Relaxed structures from a DFT study of Sc on B's site at the coherent twin boundary on (111) in BN (F-43m)

They can include metastable forms and reference structures, such as a clean host or a free molecule. Learned potentials proposed many of the starting structures, and made any amorphous part.

A guest at one site (B191N192Sc), relaxed in r2SCAN:
384
Lattice="7.6573 -4.4209 0 0 8.8419 0 0 0 33.382" pbc="T T T"
N 2.552 -0.287 1.426
N 1.028 2.354 1.426
N 4.077 2.354 1.426
N 6.331 -2.197 1.536
N 0.012 0.007 1.532
N 5.093 0.007 1.532
N 7.62 0.036 1.536
N 6.431 2.224 1.536
N 2.552 4.406 1.532
N 5.142 4.457 1.536
N 1.263 6.581 1.536
N 3.842 6.581 1.536
B 7.597 -2.916 2.041
B 3.832 -0.805 2.041
B 5.166 1.505 2.041
B 1.219 3.721 2.041
B 3.886 3.721 2.041
B 1.273 8.037 2.041
B 5.105 -2.948 2.06
B 6.361 -0.725 2.062
Sc 2.553 1.473 2.1
B 6.401 3.696 2.062
B 0 5.894 2.06
B 2.552 5.871 2.062
N 5.105 -2.948 3.639
N 1.284 -0.738 3.637
N 3.821 -0.738 3.637
N 6.375 -0.733 3.635
N 0.003 1.481 3.637
N 5.102 1.481 3.637
N 1.272 3.678 3.637
N 3.833 3.678 3.637
N 6.387 3.687 3.635
N 0 5.894 3.639
N 2.552 5.887 3.635
N 2.552 1.473 3.978
B 6.382 -3.683 4.162
B 5.104 -1.474 4.162
B 7.654 -1.472 4.162
B 1.265 0.73 4.245
B 3.84 0.73 4.245
B 6.381 0.738 4.162
B 5.108 2.949 4.162
B 2.552 2.96 4.245
B 1.276 5.157 4.162
B 3.829 5.157 4.162
B 0.001 7.368 4.162
B 2.552 7.364 4.162
N 2.552 -1.475 5.732
N 5.108 -1.475 5.732
N 6.384 0.735 5.732
N -0.001 2.947 5.732
N 5.105 2.947 5.732
N 7.655 2.946 5.732
N 1.276 5.16 5.732
N 3.828 5.16 5.732
N 6.379 5.156 5.732
N 1.247 0.72 5.788
N 3.858 0.72 5.788
N 2.552 2.981 5.788
B 3.831 -2.21 6.252
B 6.381 -2.213 6.252
B 2.552 -0.008 6.279
B 5.118 -0.008 6.277
B 1.269 2.214 6.279
B 3.836 2.214 6.279
B 6.381 2.208 6.252
B 0.002 4.422 6.252
B 2.552 4.436 6.277
B 5.103 4.422 6.252
B 7.644 4.413 6.277
B 1.274 6.632 6.252
N 3.83 -2.209 7.818
N 6.382 -2.212 7.818
N 2.552 -0.004 7.831
N 5.114 -0.006 7.832
N 1.273 2.212 7.831
N 3.832 2.212 7.831
N 6.38 2.209 7.818
N 0.002 4.421 7.818
N 2.552 4.432 7.832
N 5.103 4.421 7.818
N 7.648 4.415 7.832
N 1.275 6.633 7.818
B 5.105 -2.947 8.343
B 6.385 -0.739 8.349
B 6.377 3.682 8.349
B 0 5.894 8.343
B 2.552 5.899 8.349
B 7.654 -2.949 8.35
B 3.832 -0.739 8.35
B 2.552 1.473 8.351
B 5.109 1.472 8.35
B 1.276 3.688 8.35
B 3.829 3.688 8.35
B 1.273 8.103 8.35
N 5.105 -2.947 9.918
N 7.656 -2.948 9.922
N 3.83 -0.738 9.922
N 6.384 -0.738 9.921
N 2.552 1.474 9.922
N 5.106 1.473 9.922
N 1.276 3.685 9.922
N 3.829 3.685 9.922
N 6.378 3.682 9.921
N 0 5.894 9.918
N 2.552 5.898 9.921
N 1.275 8.104 9.922
B 3.829 -2.21 10.443
B 6.381 -2.211 10.443
B 2.552 -0.001 10.443
B 5.106 -0.001 10.443
B 1.276 2.211 10.443
B 3.829 2.211 10.443
B 6.381 2.21 10.443
B 0.001 4.421 10.443
B 2.552 4.423 10.443
B 5.104 4.421 10.443
B 7.656 4.42 10.443
B 1.276 6.632 10.443
N 3.829 -2.211 12.002
N 6.381 -2.211 12.002
N 0 0 12.002
N 2.552 0 12.002
N 5.105 0 12.002
N 1.276 2.211 12.002
N 3.829 2.211 12.002
N 6.381 2.21 12.002
N 0 4.421 12.002
N 2.552 4.421 12.002
N 5.105 4.421 12.002
N 1.276 6.631 12.002
B 6.381 -3.684 12.521
B 2.552 -1.474 12.521
B 5.105 -1.474 12.521
B 1.276 0.737 12.521
B 3.829 0.737 12.521
B 6.381 0.737 12.521
B 0 2.947 12.521
B 2.552 2.947 12.521
B 5.105 2.947 12.521
B 1.276 5.158 12.521
B 3.829 5.158 12.521
B 0 7.368 12.521
N 6.381 -3.684 14.081
N 2.552 -1.474 14.081
N 5.105 -1.474 14.081
N 1.276 0.737 14.081
N 3.829 0.737 14.081
N 6.381 0.737 14.081
N 0 2.947 14.081
N 2.552 2.947 14.081
N 5.105 2.947 14.081
N 1.276 5.158 14.081
N 3.829 5.158 14.081
N 0 7.368 14.081
B 5.105 -2.947 14.6
B 1.276 -0.737 14.6
B 3.829 -0.737 14.6
B 6.381 -0.737 14.6
B 0 1.474 14.6
B 2.552 1.474 14.6
B 5.105 1.474 14.6
B 1.276 3.684 14.6
B 3.829 3.684 14.6
B 6.381 3.684 14.6
B 0 5.895 14.6
B 2.552 5.895 14.6
N 5.105 -2.947 16.16
N 1.276 -0.737 16.16
N 3.829 -0.737 16.16
N 6.381 -0.737 16.16
N 0 1.474 16.16
N 2.552 1.474 16.16
N 5.105 1.474 16.16
N 1.276 3.684 16.16
N 3.829 3.684 16.16
N 6.381 3.684 16.16
N 0 5.895 16.16
N 2.552 5.895 16.16
B 3.829 -2.21 16.679
B 6.381 -2.21 16.679
B 0 0 16.679
B 2.552 0 16.679
B 5.105 0 16.679
B 1.276 2.21 16.679
B 3.829 2.21 16.679
B 6.381 2.21 16.679
B 0 4.421 16.679
B 2.552 4.421 16.679
B 5.105 4.421 16.679
B 1.276 6.631 16.679
N 3.829 -2.211 18.239
N 6.381 -2.211 18.239
N 0 0 18.239
N 2.552 0 18.239
N 5.105 0 18.239
N 1.276 2.21 18.239
N 3.829 2.21 18.239
N 6.381 2.21 18.239
N 0 4.421 18.239
N 2.552 4.421 18.239
N 5.105 4.421 18.239
N 1.276 6.631 18.239
B 6.381 -3.684 18.758
B 2.552 -1.474 18.758
B 5.105 -1.474 18.758
B 1.276 0.737 18.758
B 3.829 0.737 18.758
B 6.381 0.737 18.758
B 0 2.947 18.758
B 2.552 2.947 18.758
B 5.105 2.947 18.758
B 1.276 5.158 18.758
B 3.829 5.158 18.758
B 0 7.368 18.758
N 6.381 -3.684 20.318
N 2.552 -1.474 20.318
N 5.105 -1.474 20.318
N 1.276 0.737 20.318
N 3.829 0.737 20.318
N 6.381 0.737 20.318
N 0 2.947 20.318
N 2.552 2.947 20.318
N 5.105 2.947 20.318
N 1.276 5.158 20.318
N 3.829 5.158 20.318
N 0 7.368 20.318
B 5.105 -2.947 20.837
B 1.276 -0.737 20.837
B 3.829 -0.737 20.837
B 6.381 -0.737 20.837
B 0 1.473 20.837
B 2.552 1.473 20.837
B 5.105 1.473 20.837
B 1.276 3.684 20.837
B 3.829 3.684 20.837
B 6.381 3.684 20.837
B 0 5.894 20.837
B 2.552 5.894 20.837
N 5.105 -2.948 22.397
N 1.276 -0.737 22.397
N 3.829 -0.737 22.397
N 6.381 -0.737 22.397
N 0 1.473 22.397
N 2.552 1.473 22.397
N 5.105 1.473 22.397
N 1.276 3.684 22.397
N 3.829 3.684 22.397
N 6.381 3.684 22.397
N 0 5.894 22.397
N 2.552 5.894 22.397
B 3.829 -2.211 22.916
B 6.381 -2.211 22.916
B 0 0 22.916
B 2.552 0 22.916
B 5.105 0 22.916
B 1.276 2.21 22.916
B 3.829 2.21 22.916
B 6.381 2.21 22.916
B 0 4.421 22.916
B 2.552 4.421 22.916
B 5.105 4.421 22.916
B 1.276 6.631 22.916
N 3.829 -2.211 24.476
N 6.381 -2.211 24.476
N 0 0 24.476
N 2.552 0 24.475
N 5.105 0 24.476
N 1.276 2.21 24.475
N 3.829 2.21 24.475
N 6.381 2.21 24.476
N 0 4.421 24.476
N 2.552 4.421 24.476
N 5.105 4.421 24.476
N 1.276 6.631 24.476
B 6.381 -3.684 24.999
B 2.552 -1.474 24.999
B 5.105 -1.474 24.999
B 1.276 0.737 24.999
B 3.828 0.737 24.999
B 6.381 0.737 24.999
B 0 2.947 24.999
B 2.552 2.947 24.999
B 5.105 2.947 24.999
B 1.276 5.157 24.999
B 3.829 5.157 24.999
B 0 7.368 24.999
N 6.381 -3.684 26.571
N 2.552 -1.474 26.572
N 5.105 -1.474 26.571
N 1.277 0.737 26.571
N 3.828 0.737 26.571
N 6.381 0.737 26.571
N 0 2.947 26.572
N 2.552 2.947 26.571
N 5.105 2.947 26.572
N 1.276 5.157 26.571
N 3.829 5.157 26.571
N 0 7.368 26.571
B 3.829 -2.211 27.094
B 6.381 -2.211 27.094
B 0.001 0 27.093
B 2.552 0 27.094
B 5.104 0 27.093
B 1.277 2.21 27.094
B 3.828 2.21 27.094
B 6.381 2.21 27.094
B 0 4.421 27.094
B 2.552 4.42 27.093
B 5.105 4.421 27.094
B 1.276 6.631 27.094
N 0.002 0.001 28.65
N 5.103 0.001 28.65
N 2.552 4.418 28.65
N 6.38 -2.21 28.653
N 2.552 0 28.654
N 1.277 2.21 28.654
N 3.828 2.21 28.654
N 6.382 2.211 28.653
N -0.001 4.421 28.653
N 5.106 4.421 28.653
N 1.276 6.63 28.653
N 3.829 6.63 28.653
B 5.105 -2.948 29.174
B 1.277 -0.737 29.172
B 3.828 -0.737 29.172
B 6.377 -0.735 29.169
B 0 1.473 29.172
B 2.552 1.473 29.175
B 5.105 1.473 29.172
B 1.276 3.683 29.172
B 3.829 3.683 29.172
B 6.386 3.686 29.169
B 0 5.894 29.174
B 2.552 5.889 29.169
N 5.105 -2.948 30.736
N 1.278 -0.739 30.732
N 3.827 -0.739 30.732
N 6.372 -0.732 30.725
N 0 1.475 30.732
N 2.552 1.473 30.739
N 5.105 1.475 30.732
N 1.274 3.683 30.732
N 3.831 3.683 30.732
N 6.391 3.689 30.725
N 0 5.894 30.736
N 2.552 5.883 30.725
B 7.642 -1.465 31.239
B 5.121 2.956 31.239
B 2.552 7.35 31.239
B 6.385 -3.681 31.254
B 5.1 -1.472 31.254
B 1.276 0.736 31.257
B 3.829 0.736 31.257
B 6.377 0.74 31.254
B 2.552 2.947 31.257
B 1.275 5.152 31.254
B 3.83 5.152 31.254
B 0.005 7.369 31.254
N 6.387 -3.676 32.82
N 5.095 -1.473 32.82
N 7.624 -1.455 32.779
N 1.274 0.735 32.824
N 3.831 0.735 32.824
N 6.376 0.745 32.82
N 2.552 2.95 32.825
N 5.138 2.966 32.779
N 1.272 5.148 32.82
N 3.833 5.148 32.82
N 2.552 7.329 32.779
N 0.01 7.369 32.82
B 6.364 -2.201 33.338
B 2.552 -0.063 33.312
B 0.005 0.002 33.346
B 5.1 0.002 33.346
B 7.64 0.01 33.338
B 1.222 2.241 33.312
B 3.883 2.241 33.311
B 6.398 2.22 33.338
B 2.552 4.415 33.346
B 5.122 4.431 33.338
B 1.276 6.611 33.338
B 3.829 6.611 33.338

A guest at one site (B191N192Sc), relaxed in r2SCAN:
384
Lattice="7.6573 -4.4209 0 0 8.8419 0 0 0 33.382" pbc="T T T"
Sc 0 0.001 0.016
N 3.823 -2.206 1.551
N 6.377 -2.216 1.553
N 2.55 0.008 1.553
N 5.105 0 1.555
N 1.281 2.205 1.553
N 3.835 2.214 1.551
N 6.389 2.21 1.553
N 0 4.414 1.551
N 2.553 4.421 1.555
N 5.108 4.428 1.553
N 1.269 6.631 1.553
N 0 0 1.895
B 5.102 -2.945 2.078
B 3.828 -0.735 2.078
B 6.381 -0.737 2.078
B 2.556 1.476 2.078
B 5.106 1.474 2.078
B 1.277 3.684 2.078
B 3.829 3.686 2.078
B 0 5.891 2.078
B 2.552 5.895 2.078
B 1.288 -0.743 2.161
B 0 1.487 2.161
B 6.37 3.678 2.161
N 5.105 -2.947 3.648
N 3.831 -0.738 3.648
N 6.382 -0.733 3.648
N 2.553 1.474 3.648
N 5.102 1.473 3.648
N 1.276 3.687 3.648
N 3.826 3.683 3.648
N 0 5.894 3.648
N 2.555 5.894 3.648
N 1.306 -0.753 3.704
N 0 1.508 3.704
N 6.352 3.668 3.704
B 6.374 -3.68 4.195
B 2.566 -1.481 4.193
B 5.107 -1.472 4.168
B 1.284 0.741 4.195
B 3.829 0.735 4.168
B 6.379 0.738 4.168
B 2.551 2.949 4.168
B 5.092 2.94 4.193
B 0 2.963 4.193
B 1.278 5.159 4.168
B 3.829 5.156 4.168
B 0 7.36 4.195
N 6.378 -3.682 5.747
N 2.562 -1.479 5.749
N 5.107 -1.473 5.734
N 1.28 0.739 5.747
N 3.828 0.736 5.734
N 6.38 0.739 5.734
N 2.551 2.948 5.734
N 5.096 2.942 5.749
N 0 2.959 5.749
N 1.277 5.16 5.734
N 3.83 5.157 5.734
N 0 7.365 5.747
B 3.833 -2.213 6.26
B 6.381 -2.206 6.262
B 0 0 6.263
B 2.556 -0.001 6.262
B 5.105 0 6.254
B 1.277 2.215 6.262
B 3.825 2.208 6.26
B 6.378 2.208 6.262
B 0 4.426 6.26
B 2.553 4.421 6.254
B 5.101 4.42 6.262
B 1.28 6.629 6.262
N 3.832 -2.212 7.82
N 6.381 -2.209 7.82
N 0 0 7.82
N 2.554 0 7.82
N 5.105 0 7.817
N 1.277 2.212 7.82
N 3.826 2.209 7.82
N 6.38 2.21 7.82
N 0 4.425 7.82
N 2.553 4.421 7.817
N 5.104 4.421 7.82
N 1.278 6.631 7.82
B 5.106 -2.947 8.344
B 1.277 -0.737 8.343
B 3.83 -0.737 8.343
B 6.381 -0.735 8.343
B 0 1.475 8.343
B 2.552 1.474 8.344
B 5.104 1.473 8.343
B 1.276 3.686 8.343
B 3.828 3.684 8.343
B 6.38 3.684 8.343
B 0 5.895 8.344
B 2.554 5.894 8.343
N 5.106 -2.947 9.916
N 1.277 -0.737 9.915
N 3.829 -0.737 9.915
N 6.381 -0.736 9.915
N 0 1.474 9.915
N 2.552 1.474 9.916
N 5.105 1.474 9.915
N 1.276 3.685 9.915
N 3.828 3.684 9.915
N 6.381 3.684 9.915
N 0 5.895 9.916
N 2.553 5.895 9.915
B 3.829 -2.21 10.438
B 6.381 -2.21 10.438
B 0 0 10.437
B 2.553 0 10.438
B 5.105 0 10.437
B 1.276 2.211 10.438
B 3.829 2.211 10.438
B 6.381 2.211 10.438
B 0 4.422 10.438
B 2.553 4.421 10.437
B 5.105 4.421 10.438
B 1.277 6.632 10.438
N 3.829 -2.21 11.996
N 6.381 -2.21 11.996
N 0 0 11.996
N 2.553 0 11.996
N 5.105 0 11.996
N 1.276 2.211 11.996
N 3.829 2.211 11.996
N 6.381 2.211 11.996
N 0 4.421 11.996
N 2.553 4.421 11.996
N 5.105 4.421 11.996
N 1.277 6.632 11.996
B 6.381 -3.684 12.516
B 2.553 -1.473 12.516
B 5.105 -1.473 12.516
B 1.276 0.737 12.516
B 3.829 0.737 12.516
B 6.381 0.737 12.516
B 0 2.948 12.516
B 2.553 2.948 12.516
B 5.105 2.948 12.516
B 1.276 5.158 12.516
B 3.829 5.158 12.516
B 0 7.369 12.516
N 6.381 -3.684 14.075
N 2.553 -1.473 14.075
N 5.105 -1.473 14.075
N 1.276 0.737 14.075
N 3.829 0.737 14.075
N 6.381 0.737 14.075
N 0 2.948 14.075
N 2.553 2.948 14.075
N 5.105 2.948 14.075
N 1.276 5.158 14.075
N 3.829 5.158 14.075
N 0 7.369 14.075
B 5.105 -2.947 14.595
B 1.276 -0.736 14.595
B 3.829 -0.736 14.595
B 6.381 -0.736 14.595
B 0 1.474 14.595
B 2.553 1.474 14.595
B 5.105 1.474 14.595
B 1.276 3.685 14.595
B 3.829 3.685 14.595
B 6.381 3.685 14.595
B 0 5.895 14.595
B 2.553 5.895 14.595
N 5.105 -2.947 16.155
N 1.276 -0.736 16.154
N 3.829 -0.736 16.155
N 6.381 -0.736 16.155
N 0 1.474 16.154
N 2.553 1.474 16.155
N 5.105 1.474 16.155
N 1.276 3.685 16.155
N 3.829 3.685 16.155
N 6.381 3.685 16.154
N 0 5.895 16.155
N 2.553 5.895 16.155
B 3.829 -2.21 16.674
B 6.381 -2.21 16.674
B 0 0 16.674
B 2.553 0 16.674
B 5.105 0 16.674
B 1.276 2.211 16.674
B 3.829 2.211 16.674
B 6.381 2.211 16.674
B 0 4.421 16.674
B 2.553 4.421 16.674
B 5.105 4.421 16.674
B 1.276 6.632 16.674
N 3.829 -2.21 18.234
N 6.381 -2.21 18.234
N 0 0 18.234
N 2.553 0 18.234
N 5.105 0 18.234
N 1.276 2.211 18.234
N 3.829 2.211 18.234
N 6.381 2.211 18.234
N 0 4.421 18.234
N 2.553 4.421 18.234
N 5.105 4.421 18.234
N 1.276 6.632 18.234
B 6.381 -3.684 18.753
B 2.553 -1.473 18.753
B 5.105 -1.473 18.753
B 1.276 0.737 18.753
B 3.829 0.737 18.753
B 6.381 0.737 18.753
B 0 2.948 18.753
B 2.553 2.948 18.753
B 5.105 2.948 18.753
B 1.276 5.158 18.753
B 3.829 5.158 18.753
B 0 7.369 18.753
N 6.381 -3.684 20.313
N 2.553 -1.473 20.313
N 5.105 -1.473 20.313
N 1.276 0.737 20.313
N 3.829 0.737 20.313
N 6.381 0.737 20.313
N 0 2.948 20.313
N 2.553 2.948 20.313
N 5.105 2.948 20.313
N 1.276 5.158 20.313
N 3.829 5.158 20.313
N 0 7.369 20.313
B 5.105 -2.947 20.832
B 1.276 -0.736 20.832
B 3.829 -0.736 20.832
B 6.381 -0.736 20.832
B 0 1.474 20.832
B 2.553 1.474 20.832
B 5.105 1.474 20.832
B 1.276 3.684 20.832
B 3.829 3.685 20.832
B 6.381 3.685 20.832
B 0 5.895 20.832
B 2.553 5.895 20.832
N 5.105 -2.947 22.392
N 1.276 -0.736 22.392
N 3.829 -0.736 22.392
N 6.381 -0.736 22.392
N 0 1.474 22.392
N 2.553 1.474 22.392
N 5.105 1.474 22.392
N 1.276 3.684 22.392
N 3.829 3.685 22.392
N 6.381 3.685 22.392
N 0 5.895 22.392
N 2.553 5.895 22.392
B 3.829 -2.21 22.911
B 6.381 -2.21 22.911
B 0 0 22.911
B 2.553 0.001 22.911
B 5.105 0 22.911
B 1.277 2.211 22.911
B 3.829 2.211 22.911
B 6.382 2.211 22.911
B 0 4.421 22.911
B 2.553 4.421 22.911
B 5.105 4.422 22.911
B 1.276 6.632 22.911
N 3.829 -2.21 24.47
N 6.381 -2.21 24.47
N 0 0 24.471
N 2.553 0.001 24.47
N 5.105 0 24.47
N 1.277 2.211 24.47
N 3.829 2.211 24.47
N 6.382 2.211 24.47
N 0 4.421 24.47
N 2.553 4.421 24.47
N 5.105 4.422 24.47
N 1.276 6.632 24.47
B 6.381 -3.684 24.995
B 2.552 -1.473 24.993
B 5.105 -1.473 24.994
B 1.276 0.737 24.995
B 3.829 0.737 24.994
B 6.381 0.737 24.994
B 0 2.947 24.993
B 2.553 2.948 24.994
B 5.106 2.948 24.993
B 1.277 5.158 24.994
B 3.829 5.158 24.994
B 0 7.369 24.995
N 6.382 -3.684 26.568
N 2.551 -1.472 26.564
N 5.104 -1.473 26.567
N 1.276 0.737 26.568
N 3.83 0.738 26.567
N 6.381 0.736 26.567
N 0 2.945 26.564
N 2.553 2.948 26.567
N 5.107 2.949 26.564
N 1.276 5.157 26.567
N 3.828 5.159 26.567
N 0 7.369 26.568
B 3.824 -2.207 27.086
B 6.381 -2.21 27.089
B 0 0 27.091
B 2.552 0.001 27.089
B 5.105 0 27.09
B 1.276 2.21 27.089
B 3.833 2.213 27.086
B 6.382 2.211 27.089
B 0 4.416 27.086
B 2.553 4.421 27.09
B 5.105 4.421 27.089
B 1.276 6.632 27.089
N 3.819 -2.205 28.641
N 6.379 -2.211 28.648
N 2.553 0.002 28.648
N 1.279 2.21 28.648
N 3.838 2.216 28.641
N 6.383 2.209 28.648
N 0 4.41 28.641
N 5.105 4.423 28.648
N 1.275 6.63 28.648
N 0 0 28.655
N 5.105 0 28.652
N 2.553 4.421 28.652
B 5.089 -2.938 29.155
B 1.276 -0.736 29.173
B 3.825 -0.733 29.17
B 6.38 -0.742 29.17
B 0 1.474 29.173
B 2.568 1.483 29.155
B 5.11 1.476 29.17
B 1.278 3.679 29.17
B 3.833 3.688 29.17
B 6.381 3.684 29.173
B 0 5.877 29.155
B 2.547 5.897 29.17
N 5.072 -2.928 30.695
N 1.279 -0.738 30.74
N 3.823 -0.728 30.736
N 6.377 -0.745 30.736
N 0 1.477 30.74
N 2.586 1.493 30.695
N 5.115 1.475 30.736
N 1.281 3.675 30.736
N 3.834 3.693 30.736
N 6.379 3.683 30.74
N 0 5.856 30.695
N 2.543 5.896 30.736
B 6.327 -3.652 31.227
B 1.331 0.768 31.227
B 0 7.306 31.228
B 2.548 -1.471 31.262
B 5.088 -1.463 31.254
B 3.846 0.747 31.254
B 6.381 0.718 31.254
B 0 2.942 31.262
B 2.57 2.958 31.254
B 5.11 2.95 31.262
B 1.277 5.139 31.254
B 3.812 5.168 31.254
N 6.133 -3.54 32.724
N 1.525 0.881 32.724
N 0 7.082 32.724
N 2.54 -1.466 32.83
N 5.068 -1.437 32.834
N 6.368 0.687 32.834
N 3.879 0.751 32.834
N 0 2.933 32.83
N 2.59 2.984 32.834
N 5.117 2.955 32.83
N 1.289 5.108 32.834
N 3.779 5.172 32.834
B 6.324 -2.173 33.339
B 2.613 0.032 33.339
B 6.378 2.143 33.339
B 1.334 2.248 33.339
B 5.044 4.453 33.339
B 1.28 6.564 33.339
B 3.809 -2.198 33.36
B 5.105 0 33.358
B 3.849 2.223 33.36
B 0 4.398 33.36
B 2.553 4.421 33.358
